Relaxed point defects in ScGe2 (Cmcm)

Each is one defect in a periodic cell, named by the atoms that it adds and removes. Nearby atoms may have rearranged, and its site needn't be the most stable one. Unless it was free, the lattice is the bulk crystal's, which may come from another functional.

One Sc vacancy (Ge36Sc17), relaxed in PBEsol:
53
Lattice="-5.7883 -7.3268 0 0 -14.6535 0 0 0 11.3189" pbc="T T T"
Ge -3.842 -18.374 0.943
Ge -1.912 -15.495 0.943
Sc -3.874 -13.193 0.943
Ge -1.946 -11.047 0.943
Ge -3.877 -8.168 0.943
Ge 0 -8.219 0.943
Sc -1.914 -5.866 0.943
Ge 0 -3.677 0.943
Ge -1.812 -13.723 2.746
Ge -3.976 -6.396 2.746
Sc -3.856 -16.145 2.814
Ge 0 -11.094 2.818
Ge -3.865 -10.988 2.831
Sc -1.933 -8.818 2.814
Ge 0 -6.488 2.828
Ge -1.923 -3.661 2.831
Sc 0 -1.459 2.837
Ge -3.849 -18.313 4.717
Ge -1.939 -15.478 4.688
Sc -3.855 -13.186 4.696
Sc 0 -13.187 4.747
Ge -1.94 -10.986 4.717
Ge -3.849 -8.152 4.688
Ge 0 -8.224 4.712
Sc -1.933 -5.859 4.696
Ge 0 -3.663 4.723
Sc -3.856 -16.122 6.603
Ge -1.947 -13.79 6.603
Ge -3.863 -10.993 6.603
Ge 0 -10.985 6.603
Sc -1.933 -8.796 6.603
Ge -3.841 -6.464 6.603
Ge 0 -6.467 6.603
Ge -1.925 -3.666 6.603
Sc 0 -1.463 6.603
Ge -3.849 -18.313 8.488
Ge -1.939 -15.478 8.517
Sc -3.855 -13.186 8.51
Sc 0 -13.187 8.458
Ge -1.94 -10.986 8.488
Ge -3.849 -8.152 8.517
Ge 0 -8.224 8.494
Sc -1.933 -5.859 8.51
Ge 0 -3.663 8.483
Sc -3.856 -16.145 10.391
Ge 0 -11.094 10.387
Ge -3.865 -10.988 10.375
Sc -1.933 -8.818 10.391
Ge 0 -6.488 10.377
Ge -1.923 -3.661 10.375
Sc 0 -1.459 10.369
Ge -1.812 -13.723 10.46
Ge -3.976 -6.396 10.46

One Ge vacancy (Ge35Sc18), relaxed in PBEsol:
53
Lattice="-5.7883 -7.3268 0 0 -14.6535 0 0 0 11.3189" pbc="T T T"
Ge -3.863 -18.314 0.943
Ge -1.904 -15.587 0.943
Sc -3.81 -13.206 0.943
Sc 0 -13.175 0.943
Ge -1.926 -10.987 0.943
Ge -3.884 -8.26 0.943
Ge 0 -8.191 0.943
Sc -1.979 -5.879 0.943
Sc -3.866 -16.117 2.828
Ge -1.919 -13.809 2.829
Ge -3.89 -10.985 2.772
Ge 0 -10.967 2.846
Sc -1.922 -8.79 2.828
Ge -3.87 -6.482 2.829
Ge 0 -6.416 2.804
Ge -1.899 -3.659 2.772
Sc 0 -1.484 2.858
Ge -3.814 -18.328 4.68
Ge -1.935 -15.534 4.719
Sc -3.855 -13.19 4.714
Sc 0 -13.172 4.733
Ge -1.974 -11.001 4.68
Ge -3.854 -8.207 4.719
Ge 0 -8.167 4.708
Sc -1.933 -5.863 4.714
Ge 0 -3.678 4.682
Sc -3.873 -16.135 6.603
Ge -1.935 -13.788 6.603
Ge -3.852 -10.985 6.603
Ge 0 -10.97 6.603
Sc -1.916 -8.809 6.603
Ge -3.854 -6.461 6.603
Ge 0 -6.44 6.603
Ge -1.937 -3.658 6.603
Sc 0 -1.482 6.603
Ge -3.814 -18.328 8.526
Ge -1.935 -15.534 8.486
Sc -3.855 -13.19 8.492
Sc 0 -13.172 8.473
Ge -1.974 -11.001 8.526
Ge -3.854 -8.207 8.486
Ge 0 -8.167 8.497
Sc -1.933 -5.863 8.492
Ge 0 -3.678 8.523
Sc 0 -1.484 10.348
Sc -3.866 -16.117 10.377
Ge -1.919 -13.809 10.377
Ge -3.89 -10.985 10.434
Ge 0 -10.967 10.36
Sc -1.922 -8.79 10.377
Ge -3.87 -6.482 10.377
Ge 0 -6.416 10.401
Ge -1.899 -3.659 10.434
